Relaxed surfaces of TaNiAs (Pnma)

Miller indices refer to the conventional cell with roughly a = 6.3 Å, b = 3.7 Å, c = 7.3 Å. A slab's termination, or an adsorbate's site, needn't be the most stable one. Unless it was free, the lattice is the bulk crystal's, which may come from another functional.

A (112) slab (12 As, 12 Ni and 12 Ta atoms), relaxed in RPBE with the first 12 atoms held:
36
Lattice="7.3783 0 0 -3.6358 9.8034 0 0 0 21.0108" pbc="T T F"
Ni -1.312 4.451 9.876
As 4.877 2.39 10.018
As -3.383 9.698 9.979
Ta 2.247 1.766 10.294
Ni 3.313 7.443 10.344
Ta 0.614 6.597 10.375
Ta 1.364 9.513 10.636
Ta 3.367 4.541 10.717
Ni -1.335 8.668 10.666
As 0.737 3.917 10.993
As -2.017 6.413 11.032
Ni -0.453 1.856 11.135
As 2.029 2.003 7.443
As -0.915 4.426 7.402
Ni 0.391 6.35 7.775
As 2.679 5.949 7.903
Ni -2.459 9.488 7.902
Ta 4 3.695 8.051
Ni 4.214 0.918 8.202
Ta 2.337 8.601 8.198
As -0.327 8.511 8.27
Ta -0.532 1.825 8.359
Ta -2.253 6.642 8.453
Ni 1.329 4.025 8.72
Ni 4.285 2.282 12.291
Ta -3.148 9.468 12.558
Ta -1.232 4.482 12.652
As 2.305 7.599 12.741
Ni 1.4 5.389 12.809
Ta -0.359 7.51 12.813
Ta 1.614 2.612 12.96
As 2.935 0.358 13.108
Ni 4.437 6.622 13.109
Ni 1.587 9.761 13.235
As 6.529 1.881 13.609
As 3.584 4.304 13.568

A (112) slab with H added as an adsorbate (12 As, 1 H, 12 Ni and 12 Ta atoms), relaxed in RPBE with the first 18 atoms held:
37
Lattice="7.3783 0 0 -3.6358 9.8034 0 0 0 21.0108" pbc="T T F"
As 2.029 2.003 6.193
As -0.915 4.426 6.152
Ni 0.391 6.35 6.525
As 2.679 5.949 6.653
Ni -2.459 9.488 6.652
Ta 4 3.695 6.801
Ta 2.337 8.601 6.948
Ni 4.214 0.918 6.952
As -0.327 8.511 7.02
Ta -0.532 1.825 7.109
Ta -2.253 6.642 7.203
Ni 1.329 4.025 7.47
Ni -1.312 4.451 8.626
As -3.383 9.698 8.729
As 4.877 2.39 8.768
Ta 2.247 1.766 9.044
Ta 0.614 6.597 9.125
Ni 3.313 7.443 9.094
Ni -1.189 8.794 9.231
Ta 1.36 9.536 9.415
Ta 3.395 4.64 9.491
As 0.793 4.023 9.708
As -1.989 6.504 9.731
Ni -0.489 1.978 9.898
Ni 4.282 2.31 11.034
Ta -3.048 9.533 11.276
Ta -1.242 4.527 11.369
As 2.27 7.686 11.417
Ta -0.413 7.684 11.54
Ni 1.45 5.437 11.575
Ta 1.671 2.596 11.675
Ni 4.371 6.686 11.751
Ni 5.211 0.022 12.007
As 2.938 0.416 12.267
As 6.548 1.929 12.341
As 3.617 4.358 12.316
H -0.093 5.807 12.37

A (112) slab with H added as an adsorbate (12 As, 1 H, 12 Ni and 12 Ta atoms), relaxed in RPBE with the first 18 atoms held:
37
Lattice="7.3783 0 0 -3.6358 9.8034 0 0 0 21.0108" pbc="T T F"
As 2.029 2.003 6.193
As -0.915 4.426 6.152
Ni 0.391 6.35 6.525
As 2.679 5.949 6.653
Ni -2.459 9.488 6.652
Ta 4 3.695 6.801
Ta 2.337 8.601 6.948
Ni 4.214 0.918 6.952
As -0.327 8.511 7.02
Ta -0.532 1.825 7.109
Ta -2.253 6.642 7.203
Ni 1.329 4.025 7.47
Ni -1.312 4.451 8.626
As -3.383 9.698 8.729
As 4.877 2.39 8.768
Ta 2.247 1.766 9.044
Ta 0.614 6.597 9.125
Ni 3.313 7.443 9.094
Ni -1.181 8.819 9.235
Ta 1.376 9.534 9.399
Ta 3.397 4.648 9.477
As 0.785 4.019 9.684
As -1.995 6.518 9.728
Ni -0.493 1.972 9.897
Ni 4.271 2.33 11.021
Ta -3.097 9.556 11.273
Ta -1.206 4.548 11.381
Ni 1.43 5.458 11.54
Ta -0.358 7.665 11.523
As 2.311 7.675 11.478
Ta 1.621 2.665 11.672
Ni 4.41 6.672 11.813
Ni 5.223 0.02 11.993
As 2.942 0.45 12.022
As 6.526 1.955 12.342
As 3.596 4.343 12.292
H -1.38 6.239 12.486

A (112) slab with H added as an adsorbate (12 As, 1 H, 12 Ni and 12 Ta atoms), relaxed in RPBE with the first 18 atoms held:
37
Lattice="7.3783 0 0 -3.6358 9.8034 0 0 0 21.0108" pbc="T T F"
As 2.029 2.003 6.193
As -0.915 4.426 6.152
Ni 0.391 6.35 6.525
As 2.679 5.949 6.653
Ni -2.459 9.488 6.652
Ta 4 3.695 6.801
Ta 2.337 8.601 6.948
Ni 4.214 0.918 6.952
As -0.327 8.511 7.02
Ta -0.532 1.825 7.109
Ta -2.253 6.642 7.203
Ni 1.329 4.025 7.47
Ni -1.312 4.451 8.626
As -3.383 9.698 8.729
As 4.877 2.39 8.768
Ta 2.247 1.766 9.044
Ta 0.614 6.597 9.125
Ni 3.313 7.443 9.094
Ni -1.2 8.815 9.217
Ta 1.356 9.526 9.415
Ta 3.375 4.65 9.465
As 0.79 4.011 9.665
As -1.987 6.486 9.728
Ni -0.491 1.971 9.904
Ni 4.25 2.345 11.016
Ta -3.083 9.554 11.279
Ta -1.164 4.537 11.394
Ta -0.397 7.747 11.482
As 2.308 7.685 11.462
Ni 1.449 5.506 11.587
Ta 1.588 2.729 11.734
Ni 4.461 6.738 11.783
Ni 5.176 0.009 11.998
As 2.911 0.519 12.126
As 6.507 1.898 12.339
As 3.676 4.383 12.277
H 0.536 4.453 12.509

A (112) slab (12 As, 12 Ni and 12 Ta atoms), relaxed in RPBE with the first 18 atoms held:
36
Lattice="7.3783 0 0 -3.6358 9.8034 0 0 0 21.0108" pbc="T T F"
As 2.029 2.003 6.193
As -0.915 4.426 6.152
Ni 0.391 6.35 6.525
As 2.679 5.949 6.653
Ni -2.459 9.488 6.652
Ta 4 3.695 6.801
Ta 2.337 8.601 6.948
Ni 4.214 0.918 6.952
As -0.327 8.511 7.02
Ta -0.532 1.825 7.109
Ta -2.253 6.642 7.203
Ni 1.329 4.025 7.47
Ni -1.312 4.451 8.626
As -3.383 9.698 8.729
As 4.877 2.39 8.768
Ta 2.247 1.766 9.044
Ta 0.614 6.597 9.125
Ni 3.313 7.443 9.094
Ni -1.179 8.832 9.238
Ta 1.369 9.533 9.413
Ta 3.392 4.656 9.476
As 0.783 4.024 9.681
As -1.987 6.518 9.726
Ni -0.491 1.971 9.907
Ni 4.286 2.357 11.037
Ta -3.09 9.551 11.279
Ta -1.224 4.553 11.36
Ta -0.359 7.671 11.508
As 2.318 7.686 11.499
Ni 1.388 5.481 11.561
Ta 1.632 2.707 11.675
Ni 4.462 6.727 11.792
Ni 5.234 0.044 11.989
As 2.944 0.478 12.017
As 3.609 4.412 12.294
As 6.551 1.966 12.358
